Relaxed point defects in MgTa2N4 (Cmcm)

Each is one defect in a periodic cell, named by the atoms that it adds and removes. Nearby atoms may have rearranged, and its site needn't be the most stable one. Unless it was free, the lattice is the bulk crystal's, which may come from another functional.

One interstitial Zn atom (Mg14N56Ta28Zn, charge +2), loosely relaxed in r2SCAN:
99
Lattice="0 -9.8923 0 0 0 10.4172 -10.5587 -4.9461 0" pbc="T T T"
Ta -9.162 -6.235 0.647
Ta -5.922 -6.23 0.646
Ta -10.54 -11.208 0.845
Ta -7.539 -11.18 0.848
Ta -4.545 -11.205 0.843
Ta -2.956 -6.256 0.854
Ta -1.563 -1.313 0.853
N -7.543 -7.612 1.073
N -9.042 -12.499 1.189
N -6.043 -12.499 1.186
N -1.501 -7.57 1.193
N -4.517 -7.547 1.171
N -3.028 -2.621 1.194
N -0.013 -2.603 1.175
Mg -10.549 -13.747 2.602
N -7.545 -10.284 2.6
N -4.515 -10.31 2.6
N -1.518 -10.301 2.601
Mg -9.119 -8.814 2.601
Mg -5.977 -8.82 2.552
Mg -3.015 -8.777 2.606
Zn -7.54 -6.529 2.599
N -9.081 -5.381 2.603
N -6.003 -5.377 2.602
N -3.006 -5.355 2.601
N -0.013 -5.366 2.602
Mg -4.54 -3.851 2.602
Mg -7.548 -3.769 2.608
Mg -1.517 -3.831 2.602
N -9.041 -12.494 4.014
N -6.045 -12.493 4.015
N -1.5 -7.565 4.011
N -4.515 -7.544 4.03
N -3.029 -2.616 4.01
N -0.014 -2.6 4.031
N -7.55 -7.6 4.136
Ta -10.534 -11.206 4.364
Ta -7.535 -11.17 4.358
Ta -4.543 -11.2 4.362
Ta -2.953 -6.253 4.356
Ta -1.558 -1.31 4.354
Ta -5.915 -6.238 4.549
Ta -9.157 -6.227 4.556
N -9.059 -9.895 5.212
N -6.029 -9.893 5.216
N -3.017 -9.894 5.207
N -0.009 -9.891 5.232
N -4.516 -4.946 5.229
N -1.512 -4.947 5.21
N -7.544 -4.932 5.251
Ta -0.027 -3.666 6.049
Ta -9.032 -13.495 6.069
Ta -7.538 -8.587 6.052
Ta -4.488 -8.609 6.052
Ta -1.502 -8.579 6.064
Ta -6.049 -3.607 6.066
Ta -3.023 -3.628 6.063
N -7.538 -12.204 6.417
N -9.065 -7.281 6.426
N -6.013 -7.282 6.425
N -3.006 -7.286 6.408
N 0.001 -7.275 6.403
N -4.521 -2.327 6.402
N -1.513 -2.339 6.404
Mg -9.05 -10.976 7.811
Mg -6.025 -10.98 7.802
Mg -3.005 -11.008 7.812
N -7.539 -9.483 7.811
N -4.514 -9.489 7.81
N -1.5 -9.488 7.81
Mg -4.518 -6.069 7.804
Mg -1.513 -6.061 7.809
Mg -7.539 -6.031 7.812
N -9.058 -4.523 7.81
N -6.025 -4.522 7.81
N -3.024 -4.541 7.81
N -0.009 -4.543 7.811
Mg -0.002 -1.125 7.809
N -7.54 -12.202 9.205
N -9.065 -7.279 9.199
N -6.015 -7.278 9.195
N -3.007 -7.283 9.212
N 0 -7.273 9.219
N -4.522 -2.324 9.216
N -1.513 -2.337 9.216
Ta -9.036 -13.494 9.547
Ta -6.049 -3.599 9.547
Ta -7.541 -8.588 9.566
Ta -4.489 -8.603 9.563
Ta -1.505 -8.576 9.552
Ta -0.032 -3.666 9.566
Ta -3.023 -3.627 9.55
N -9.058 -9.899 10.406
N -6.026 -9.889 10.415
N -3.015 -9.895 10.41
N -0.007 -9.893 10.389
N -7.541 -4.937 10.366
N -4.514 -4.946 10.393
N -1.511 -4.948 10.409

One interstitial Cl atom (ClMg14N56Ta28, charge -1), loosely relaxed in r2SCAN:
99
Lattice="0 -9.8923 0 0 0 10.4172 -10.5587 -4.9461 0" pbc="T T T"
N -3.049 -9.878 0.024
N -1.469 -4.939 0.017
Ta -7.567 -11.235 0.659
Ta -4.539 -11.231 0.793
Ta -0.036 -6.284 0.799
Ta -9.095 -6.161 0.8
Ta -6.002 -6.165 0.79
Ta -3.056 -6.246 0.787
Ta -1.492 -1.303 0.79
N -7.547 -7.482 1.043
N -9.081 -12.567 1.107
N -6.006 -12.569 1.107
N -10.554 -7.581 1.185
N -4.525 -7.594 1.19
N -1.508 -7.599 1.169
N -3.019 -2.636 1.158
Cl -7.539 -8.977 1.896
Mg -2.953 -8.829 2.316
Mg -1.577 -3.873 2.337
N -7.538 -10.92 2.618
N -4.486 -10.365 2.583
N -1.491 -10.316 2.574
Mg -0.001 -8.754 2.579
N -3.04 -5.361 2.572
N -0.047 -5.411 2.583
N -9.04 -5.313 2.577
N -6.05 -5.313 2.573
Mg -4.532 -3.809 2.574
Mg -7.545 -3.69 2.561
Mg -9.418 -8.809 3.122
Mg -5.664 -8.806 3.123
N -1.53 -7.565 3.997
N -2.997 -2.619 4
N -9.102 -12.565 4.08
N -5.984 -12.568 4.083
N -4.528 -7.481 4.055
N -7.542 -7.446 4.056
N 0 -2.538 4.051
Ta -3.011 -6.237 4.332
Ta -1.507 -1.289 4.337
Ta -4.498 -11.26 4.368
Ta -0.023 -6.316 4.372
Ta -9.044 -6.141 4.373
Ta -6.032 -6.134 4.367
Ta -7.539 -11.258 4.467
N -9.055 -9.829 5.054
N -6.027 -9.826 5.056
N -3.022 -9.899 5.22
N -0.015 -9.876 5.207
N -1.501 -4.952 5.219
N -7.541 -4.915 5.24
N -4.509 -4.931 5.207
Ta -7.534 -8.504 5.984
Ta -9.062 -13.499 6.092
Ta -4.504 -8.596 6.065
Ta -1.524 -8.607 6.056
Ta -2.988 -3.662 6.052
Ta -6.003 -3.602 6.095
Ta -0.005 -3.649 6.062
N -7.536 -12.238 6.445
N -9.046 -7.269 6.397
N -6.028 -7.271 6.404
N -3.016 -7.29 6.402
N -0.026 -7.273 6.403
N -4.489 -2.326 6.408
N -1.497 -2.346 6.405
N -7.535 -9.493 7.704
Mg -3.027 -11.029 7.792
N -10.557 -9.475 7.792
N -4.512 -9.475 7.795
N -1.519 -9.503 7.802
Mg -4.501 -6.088 7.804
Mg -1.493 -6.082 7.81
Mg -7.536 -6.031 7.772
N -9.072 -4.571 7.806
N -6.002 -4.571 7.807
N -2.997 -4.553 7.8
Mg -0.012 -1.14 7.805
Mg -9.068 -10.994 8.029
Mg -6.009 -10.994 8.037
N -7.543 -12.224 9.17
N -9.054 -7.277 9.172
N -6.019 -7.271 9.182
N -3.015 -7.259 9.203
N -0.02 -7.264 9.176
N -4.507 -2.326 9.179
N -1.504 -2.325 9.209
Ta -7.533 -8.572 9.402
Ta -9.024 -13.605 9.592
Ta -10.554 -8.586 9.587
Ta -4.507 -8.585 9.593
Ta -1.474 -8.585 9.556
Ta -6.044 -3.722 9.597
Ta -3.037 -3.637 9.554
N -9.053 -9.961 10.23
N -6.024 -9.965 10.227
N -0.059 -9.901 10.376
N -7.548 -4.968 10.369
N -4.465 -4.955 10.382

One interstitial Cl atom (ClMg14N56Ta28, charge +1), loosely relaxed in r2SCAN:
99
Lattice="0 -9.8923 0 0 0 10.4172 -10.5587 -4.9461 0" pbc="T T T"
N -7.532 -4.926 -0.001
Ta -1.516 -1.324 0.733
Ta -7.501 -11.19 0.806
Ta -4.509 -11.172 0.81
Ta -10.472 -11.096 0.814
Ta -9.085 -6.227 0.808
Ta -6.094 -6.249 0.8
Ta -3.121 -6.151 0.819
N -1.515 -7.398 0.934
N -9.059 -12.471 1.131
N -10.551 -7.568 1.129
N -4.524 -7.524 1.132
N -3.032 -2.619 1.122
N -6.03 -12.503 1.153
N -7.553 -7.557 1.157
Cl -1.506 -8.838 1.805
Mg -9.045 -8.756 2.54
Mg -6.067 -8.789 2.467
Mg -7.517 -3.845 2.459
Mg -4.541 -3.81 2.549
N -7.55 -10.302 2.571
N -4.556 -10.336 2.588
N -9.025 -5.391 2.588
N -6.029 -5.359 2.569
N -3.016 -5.316 2.579
N -0.005 -5.316 2.578
Mg -1.512 -3.745 2.567
N -1.507 -0.831 2.647
Mg -10.314 -13.838 3.219
Mg -3.266 -8.892 3.214
N -9.054 -12.464 4.006
N -6.057 -12.522 3.974
N -10.53 -7.611 4.047
N -7.524 -7.578 3.98
N -4.528 -7.519 4.006
N -3.049 -2.665 4.044
N -1.511 -7.494 4.053
Ta -7.545 -11.194 4.33
Ta -6.02 -6.242 4.326
Ta -4.551 -11.285 4.372
Ta -10.553 -11.116 4.363
Ta -9.015 -6.337 4.369
Ta -3.011 -6.175 4.364
Ta -1.504 -1.378 4.477
N -10.553 -14.807 5.105
N -3.028 -9.862 5.104
N -9.047 -9.903 5.203
N -6.038 -9.912 5.205
N -7.54 -4.963 5.202
N -4.534 -4.956 5.202
N -1.51 -4.931 5.208
Ta -7.514 -8.61 6.032
Ta -1.504 -8.506 5.999
Ta -6.052 -3.669 6.037
Ta -9.03 -13.557 6.055
Ta -10.537 -8.576 6.062
Ta -4.538 -8.609 6.051
Ta -3.025 -3.633 6.058
N -10.545 -12.225 6.38
N -7.538 -12.242 6.379
N -9.024 -7.281 6.381
N -6.031 -7.297 6.382
N -3.025 -7.278 6.376
N -1.505 -2.358 6.424
N -4.544 -2.336 6.377
N -1.511 -9.516 7.706
Mg -9.042 -11.017 7.751
Mg -6.037 -11.02 7.757
N -10.537 -9.497 7.794
N -7.539 -9.496 7.789
N -4.547 -9.487 7.78
Mg -7.536 -6.072 7.758
Mg -4.527 -6.073 7.75
Mg -1.504 -6.013 7.836
N -6.037 -4.551 7.791
N -3.037 -4.551 7.793
N -9.031 -4.541 7.781
Mg -3.049 -10.988 7.914
Mg -10.528 -6.039 7.921
N -10.549 -12.229 9.116
N -3.033 -7.285 9.112
N -7.535 -12.214 9.179
N -9.047 -7.286 9.174
N -6.047 -7.268 9.184
N -4.533 -2.338 9.168
N -1.51 -2.341 9.175
Ta -1.53 -8.572 9.383
Ta -7.549 -8.572 9.524
Ta -4.529 -8.557 9.548
Ta -6.056 -3.624 9.53
Ta -3.039 -3.633 9.533
Ta -0.01 -3.633 9.536
Ta -9.081 -13.496 9.551
N -3.051 -9.944 10.235
N -10.52 -5.003 10.236
N -9.043 -9.874 10.388
N -6.038 -9.874 10.412
N -4.528 -4.924 10.385
N -1.503 -4.938 10.36

One interstitial Cu atom (CuMg14N56Ta28, charge +1), loosely relaxed in r2SCAN:
99
Lattice="0 -9.8923 0 0 0 10.4172 -10.5587 -4.9461 0" pbc="T T T"
Ta -9.11 -6.242 0.709
Ta -5.954 -6.237 0.705
Ta -10.539 -11.206 0.831
Ta -7.532 -11.177 0.835
Ta -4.53 -11.203 0.831
Ta -2.968 -6.257 0.839
Ta -1.528 -1.309 0.841
N -7.538 -7.619 1.027
N -9.038 -12.495 1.187
N -6.035 -12.495 1.185
N -10.554 -7.556 1.175
N -4.512 -7.553 1.173
N -1.5 -7.567 1.189
N -3.013 -2.615 1.188
Mg -5.95 -8.817 2.549
Mg -10.544 -13.732 2.594
N -7.535 -10.271 2.592
N -4.499 -10.312 2.595
N -1.499 -10.304 2.596
Mg -9.123 -8.815 2.591
Mg -2.994 -8.781 2.603
Cu -7.526 -6.611 2.593
N -9.063 -5.365 2.597
N -6.003 -5.36 2.597
N -3.01 -5.356 2.593
N -0.013 -5.367 2.595
Mg -7.538 -3.788 2.594
Mg -4.53 -3.836 2.603
Mg -1.519 -3.832 2.591
N -9.036 -12.492 4.006
N -6.037 -12.489 4.005
N -4.514 -7.551 4.021
N -1.498 -7.559 4.004
N -10.557 -7.549 4.019
N -3.018 -2.614 4.003
N -7.541 -7.609 4.167
Ta -10.535 -11.2 4.363
Ta -7.535 -11.169 4.355
Ta -4.534 -11.196 4.364
Ta -2.973 -6.251 4.353
Ta -1.541 -1.31 4.356
Ta -9.111 -6.235 4.483
Ta -5.952 -6.239 4.482
N -9.052 -9.893 5.209
N -6.015 -9.901 5.214
N -3.004 -9.893 5.201
N -1.505 -4.952 5.202
N -10.555 -4.948 5.224
N -7.53 -4.933 5.244
N -4.51 -4.945 5.221
Ta -0.014 -3.656 6.048
Ta -9.035 -13.507 6.055
Ta -7.532 -8.577 6.056
Ta -4.503 -8.596 6.051
Ta -1.494 -8.592 6.053
Ta -6.038 -3.616 6.056
Ta -3.017 -3.639 6.05
N -10.552 -12.225 6.396
N -7.531 -12.212 6.403
N -9.061 -7.284 6.43
N -6.002 -7.28 6.429
N -2.998 -7.291 6.4
N -4.509 -2.332 6.398
N -1.505 -2.342 6.396
Mg -9.041 -10.989 7.809
Mg -6.016 -10.99 7.786
Mg -2.994 -11.017 7.801
N -7.53 -9.498 7.805
N -4.502 -9.495 7.806
N -1.495 -9.491 7.806
Mg -10.543 -6.069 7.805
Mg -4.516 -6.066 7.818
Mg -1.507 -6.071 7.797
Mg -7.531 -6.027 7.787
N -9.045 -4.521 7.804
N -6.02 -4.521 7.805
N -3.011 -4.544 7.803
N -0.003 -4.549 7.803
N -10.552 -12.221 9.214
N -7.532 -12.207 9.205
N -9.063 -7.276 9.182
N -6.001 -7.279 9.183
N -3 -7.29 9.21
N -4.507 -2.328 9.214
N -1.504 -2.339 9.213
Ta -9.031 -13.504 9.546
Ta -7.537 -8.573 9.547
Ta -6.034 -3.603 9.545
Ta -4.496 -8.602 9.554
Ta -1.49 -8.586 9.554
Ta -0.009 -3.655 9.554
Ta -3.011 -3.641 9.55
N -9.056 -9.9 10.399
N -6.016 -9.89 10.407
N -3.002 -9.895 10.41
N -10.551 -4.947 10.383
N -7.532 -4.935 10.369
N -4.512 -4.95 10.381
N -1.505 -4.948 10.406

One interstitial Cu atom (CuMg14N56Ta28, charge +3, atomic moments summing to 1.6 μB), loosely relaxed in r2SCAN:
99
Lattice="0 -9.8923 0 0 0 10.4172 -10.5587 -4.9461 0" pbc="T T T"
Ta -9.143 -6.263 0.633
Ta -5.948 -6.255 0.62
Ta -10.542 -11.212 0.845
Ta -7.545 -11.188 0.848
Ta -4.548 -11.209 0.84
Ta -1.559 -1.318 0.846
Ta -2.972 -6.263 0.851
N -7.547 -7.64 1.065
N -9.045 -12.509 1.188
N -6.045 -12.506 1.187
N -4.534 -7.552 1.169
N -1.506 -7.573 1.189
N -3.026 -2.623 1.19
N 0 -2.607 1.171
Mg -10.534 -13.732 2.601
N -7.543 -10.287 2.597
N -4.502 -10.319 2.598
N -1.485 -10.306 2.597
Mg -9.129 -8.823 2.639
Mg -5.958 -8.823 2.578
Mg -2.994 -8.789 2.602
Cu -7.542 -6.568 2.593
N -9.022 -5.379 2.597
N -6.067 -5.376 2.599
N -3.038 -5.361 2.599
N -0.022 -5.376 2.6
Mg -4.553 -3.839 2.582
Mg -1.533 -3.845 2.6
Mg -7.545 -3.747 2.608
N -9.042 -12.509 4.009
N -6.044 -12.503 4.012
N -1.508 -7.568 4.008
N -10.554 -7.547 4.023
N -4.534 -7.549 4.023
N -3.022 -2.623 4.007
N -7.549 -7.628 4.126
Ta -7.539 -11.185 4.35
Ta -1.546 -1.316 4.35
Ta -10.532 -11.219 4.361
Ta -4.536 -11.213 4.354
Ta -2.967 -6.261 4.353
Ta -9.13 -6.254 4.573
Ta -5.942 -6.252 4.558
N -9.061 -9.901 5.203
N -6.029 -9.908 5.21
N -3.013 -9.899 5.2
N -10.555 -4.958 5.22
N -4.531 -4.956 5.225
N -1.513 -4.954 5.199
N -7.543 -4.937 5.258
Ta -7.529 -8.631 6.046
Ta -4.485 -8.627 6.044
Ta -0.034 -3.688 6.047
Ta -9.032 -13.497 6.076
Ta -1.493 -8.586 6.065
Ta -6.042 -3.605 6.075
Ta -3.022 -3.634 6.062
N -7.538 -12.208 6.412
N -9.051 -7.294 6.418
N -6.024 -7.293 6.42
N -3.011 -7.297 6.399
N -0.002 -7.277 6.396
N -4.514 -2.33 6.399
N -1.507 -2.349 6.397
Mg -9.054 -10.995 7.826
Mg -6.02 -10.994 7.815
Mg -3.002 -11.014 7.811
N -7.54 -9.498 7.806
N -4.516 -9.493 7.805
N -1.499 -9.494 7.808
Mg -4.517 -6.08 7.792
Mg -1.519 -6.071 7.812
Mg -7.539 -6.045 7.808
N -0.007 -4.55 7.806
N -9.058 -4.532 7.808
N -6.024 -4.531 7.808
N -3.025 -4.548 7.808
Mg -0.003 -1.135 7.815
N -7.542 -12.209 9.207
N -9.057 -7.297 9.196
N -6.025 -7.292 9.194
N -3.011 -7.296 9.215
N -0.002 -7.28 9.217
N -4.52 -2.333 9.216
N -1.51 -2.349 9.219
Ta -9.039 -13.504 9.544
Ta -6.052 -3.607 9.543
Ta -7.539 -8.624 9.579
Ta -4.487 -8.626 9.564
Ta -1.498 -8.583 9.553
Ta -0.04 -3.689 9.572
Ta -3.029 -3.636 9.551
N -9.058 -9.912 10.394
N -6.025 -9.909 10.405
N -3.013 -9.902 10.41
N -10.552 -4.96 10.391
N -4.529 -4.954 10.405
N -1.513 -4.958 10.411
N -7.54 -4.944 10.354

One interstitial Cu atom (CuMg14N56Ta28, charge +2, atomic moments summing to 0.9 μB), loosely relaxed in r2SCAN:
99
Lattice="0 -9.8923 0 0 0 10.4172 -10.5587 -4.9461 0" pbc="T T T"
Ta -7.522 -11.239 0.808
Ta -4.516 -11.203 0.826
Ta -6.018 -6.264 0.825
Ta -3.01 -6.257 0.825
Ta 0 -6.288 0.798
Ta -9.043 -6.216 0.84
Ta -1.51 -1.309 0.821
N -10.542 -7.592 1.138
N -7.524 -7.593 1.148
N -9.035 -12.515 1.188
N -6.028 -12.51 1.18
N -4.508 -7.562 1.17
N -1.483 -7.562 1.177
N -3.001 -2.613 1.177
Cu -9.031 -8.936 1.401
Mg -1.468 -3.838 2.541
Mg -10.549 -13.724 2.559
N -4.521 -10.304 2.58
N -1.488 -10.314 2.578
N -10.451 -10.239 2.575
N -7.618 -10.241 2.576
Mg -6.045 -8.785 2.579
Mg -3.01 -8.785 2.608
N -9.033 -5.352 2.591
N -6.021 -5.367 2.578
N -2.986 -5.357 2.579
Mg -7.523 -3.831 2.592
Mg -4.502 -3.838 2.593
Mg -9.036 -8.872 3.569
N -9.035 -12.511 4.01
N -6.027 -12.492 3.974
N -4.512 -7.549 3.996
N -1.489 -7.548 3.972
N -3.001 -2.603 4
N -10.535 -7.541 4.054
N -7.533 -7.538 4.056
Ta -4.499 -11.178 4.343
Ta -6.01 -6.261 4.341
Ta -3.005 -6.23 4.342
Ta -1.488 -1.321 4.338
Ta -7.5 -11.251 4.406
Ta -0.002 -6.314 4.399
Ta -9.033 -6.153 4.391
N -6.013 -9.888 5.177
N -2.995 -9.887 5.174
N -1.497 -4.951 5.191
N -10.536 -4.938 5.199
N -7.528 -4.935 5.192
N -4.512 -4.941 5.176
N -9.036 -9.905 5.257
Ta -4.503 -8.587 6.036
Ta -1.511 -8.62 6.038
Ta -5.992 -3.673 6.04
Ta -2.999 -3.638 6.033
Ta -9.031 -13.498 6.055
Ta -7.506 -8.561 6.085
Ta 0 -3.629 6.085
N -10.552 -12.215 6.365
N -7.509 -12.215 6.364
N -9.032 -7.28 6.423
N -5.998 -7.279 6.403
N -2.988 -7.292 6.377
N -4.513 -2.344 6.381
N -1.502 -2.334 6.4
Mg -5.985 -11.037 7.774
Mg -2.987 -11.025 7.809
N -7.486 -9.523 7.78
N -4.494 -9.495 7.79
N -1.485 -9.489 7.792
Mg -4.515 -6.081 7.812
Mg -1.517 -6.087 7.753
Mg -10.527 -6.044 7.766
Mg -7.532 -6.044 7.817
N -0.018 -4.577 7.785
N -9.033 -4.528 7.792
N -6.021 -4.543 7.793
N -3.014 -4.549 7.792
Mg -9.03 -10.985 7.93
N -10.542 -12.253 9.215
N -7.521 -12.252 9.214
N -9.03 -7.309 9.198
N -5.999 -7.299 9.18
N -2.99 -7.302 9.206
N -4.517 -2.36 9.212
N -1.509 -2.349 9.184
Ta -7.509 -8.588 9.491
Ta -3.021 -3.668 9.548
Ta -0.024 -3.634 9.496
Ta -9.043 -13.556 9.556
Ta -4.511 -8.613 9.551
Ta -1.508 -8.594 9.552
Ta -6.03 -3.654 9.556
N -9.024 -10.024 10.19
N -6.008 -9.901 10.397
N -2.98 -9.921 10.399
N -10.521 -4.965 10.409
N -7.531 -4.976 10.393
N -4.517 -4.972 10.403
N -1.488 -4.954 10.402

One interstitial P atom (Mg14N56PTa28, charge -1), loosely relaxed in r2SCAN:
99
Lattice="0 -9.8923 0 0 0 10.4172 -10.5587 -4.9461 0" pbc="T T T"
N -9.018 -9.919 0.016
N -6.004 -9.931 0.009
P -1.515 -8.913 0.013
N -7.584 -4.971 0.034
N -4.558 -4.954 0.027
N -2.897 -9.86 0.151
N -0.133 -9.857 0.163
Ta -4.58 -11.266 0.842
Ta -10.557 -11.169 0.766
Ta -8.993 -6.305 0.839
Ta -3.037 -6.207 0.77
Ta -7.583 -11.195 0.882
Ta -5.995 -6.233 0.876
Ta -1.506 -1.55 0.906
N -9.028 -12.547 1.234
N -6.027 -12.533 1.242
N -10.524 -7.653 1.225
N -1.506 -7.746 1.206
N -7.552 -7.579 1.242
N -4.547 -7.606 1.228
N -3.057 -2.71 1.223
Mg -10.52 -13.752 2.537
Mg -3.069 -8.801 2.535
N -1.516 -10.362 2.605
N -7.562 -10.318 2.635
N -4.565 -10.316 2.606
Mg -6.068 -8.771 2.576
N -9.023 -5.37 2.611
N -6.022 -5.372 2.641
N -3.01 -5.404 2.595
N -0.018 -5.404 2.589
Mg -7.515 -3.833 2.586
Mg -9.063 -8.774 2.682
Mg -4.516 -3.828 2.691
Mg -1.513 -3.901 2.838
N -6.075 -12.536 4.046
N -10.51 -7.621 4.003
N -7.506 -7.594 4.04
N -1.512 -7.555 3.981
N -3.067 -2.674 4.004
N -9.087 -12.504 4.083
N -4.499 -7.567 4.076
Ta -1.52 -1.292 4.336
Ta -7.544 -11.22 4.406
Ta -10.535 -11.146 4.35
Ta -4.546 -11.147 4.363
Ta -6.054 -6.272 4.411
Ta -9.051 -6.204 4.361
Ta -3.071 -6.204 4.359
N -3.082 -9.915 5.131
N -10.502 -4.967 5.13
N -1.508 -4.927 5.144
N -9.069 -9.894 5.214
N -4.504 -4.954 5.223
N -6.068 -9.904 5.252
N -7.512 -4.96 5.253
Ta -1.513 -8.7 5.631
Ta -10.47 -8.445 5.982
Ta -3.093 -3.501 5.983
Ta -9.131 -13.569 6.102
Ta -7.446 -8.598 6.059
Ta -4.453 -8.624 6.099
Ta -6.123 -3.638 6.065
N -7.588 -12.235 6.438
N -9.005 -7.239 6.421
N -4.572 -2.302 6.411
N -1.507 -2.316 6.352
N -6 -7.277 6.451
N -2.915 -7.29 6.531
N -0.109 -7.297 6.533
Mg -1.505 -5.61 7.046
N -1.513 -9.626 7.599
Mg -4.503 -6.054 7.741
Mg -9.063 -11.004 7.789
N -7.537 -9.487 7.836
N -10.535 -9.417 7.775
N -6.034 -4.545 7.838
N -3.034 -4.468 7.78
N -4.471 -9.474 7.86
Mg -7.565 -6.078 7.86
N -9.095 -4.539 7.862
Mg -6.004 -11.005 7.962
Mg -2.995 -11.038 8.03
Mg -0.023 -1.149 8.002
Ta -1.509 -7.885 8.285
N -10.435 -12.152 9.272
N -7.524 -12.23 9.257
N -9.049 -7.262 9.266
N -6.061 -7.291 9.276
N -3.147 -7.195 9.267
N -4.534 -2.299 9.258
N -1.505 -2.303 9.258
Ta -8.99 -13.495 9.631
Ta -7.58 -8.63 9.599
Ta -4.573 -8.54 9.637
Ta -5.985 -3.689 9.598
Ta -2.99 -3.745 9.578
Ta -0.03 -3.737 9.57
N -1.499 -4.977 10.406

One interstitial P atom (Mg14N56PTa28, charge +1), loosely relaxed in r2SCAN:
99
Lattice="0 -9.8923 0 0 0 10.4172 -10.5587 -4.9461 0" pbc="T T T"
N -10.552 -4.957 0.005
N -7.554 -4.98 0.001
N -4.58 -4.933 0.009
N -6.044 -9.884 0.054
Ta -7.571 -11.217 0.797
Ta -4.539 -11.202 0.818
Ta -9.113 -6.194 0.824
Ta -5.99 -6.161 0.799
Ta -2.979 -6.231 0.843
Ta -0.004 -6.242 0.843
Ta -1.54 -1.326 0.846
N -4.506 -7.489 1.077
N -9.058 -12.492 1.226
N -6.075 -12.477 1.224
N -1.525 -7.568 1.188
N -3.024 -2.645 1.173
N -0.032 -2.617 1.181
N -7.659 -7.633 1.256
Mg -10.384 -13.703 2.638
N -4.321 -10.455 2.607
N -1.386 -10.361 2.609
N -7.8 -10.062 2.59
Mg -9.576 -8.73 2.636
Mg -4.975 -8.645 2.572
P -7.154 -8.518 2.593
N -9.01 -5.383 2.615
N -6.055 -5.384 2.612
N -3.077 -5.366 2.609
N -0.165 -5.418 2.611
Mg -7.511 -3.816 2.611
Mg -4.575 -3.804 2.617
Mg -1.707 -3.807 2.64
Mg -2.514 -8.735 2.679
N -7.656 -7.653 3.931
N -9.049 -12.517 3.999
N -6.066 -12.505 3.998
N -1.492 -7.581 4.047
N -3.025 -2.653 4.049
N -0.048 -2.645 4.045
N -4.455 -7.549 4.095
Ta -4.543 -11.203 4.423
Ta -9.083 -6.187 4.422
Ta -6.027 -6.182 4.426
Ta -3.04 -6.205 4.405
Ta -0.043 -6.246 4.419
Ta -1.512 -1.324 4.402
Ta -7.586 -11.247 4.491
N -9.059 -9.906 5.241
N -6.045 -9.89 5.18
N -3.045 -9.887 5.224
N -0.036 -9.891 5.213
N -7.57 -4.958 5.216
N -1.478 -4.955 5.247
N -4.512 -4.938 5.206
Ta -9.037 -13.577 6.029
Ta -4.496 -8.568 6.028
Ta -1.479 -8.582 6.049
Ta -6.054 -3.71 6.001
Ta -3.061 -3.621 6.047
Ta -0.021 -3.64 6.044
Ta -7.546 -8.604 6.056
N -7.558 -12.152 6.379
N -9.033 -7.272 6.379
N -6.064 -7.26 6.36
N -3.012 -7.26 6.433
N -0.002 -7.26 6.419
N -4.546 -2.302 6.413
N -1.52 -2.319 6.418
Mg -9.073 -11.015 7.726
Mg -6.03 -11.026 7.681
Mg -3.032 -10.995 7.755
N -7.539 -9.492 7.809
N -4.551 -9.473 7.802
N -1.51 -9.496 7.812
Mg -7.552 -6.092 7.821
Mg -4.525 -6.064 7.797
Mg -1.526 -6.06 7.763
N -9.05 -4.541 7.809
N -6.06 -4.531 7.8
N -3.04 -4.539 7.813
N -0.007 -4.531 7.812
Mg -0.019 -1.127 7.798
N -9.046 -7.294 9.246
N -6.079 -7.286 9.235
N -3.025 -7.292 9.2
N -0.011 -7.305 9.229
N -4.551 -2.344 9.22
N -1.522 -2.343 9.215
N -7.566 -12.208 9.262
Ta -9.093 -13.533 9.547
Ta -4.548 -8.589 9.546
Ta -1.548 -8.598 9.549
Ta -6.055 -3.626 9.535
Ta -3.02 -3.631 9.547
Ta -7.563 -8.609 9.553
Ta -0.015 -3.657 9.558
N -9.088 -9.916 10.389
N -3.029 -9.899 10.4
N -1.526 -4.961 10.394
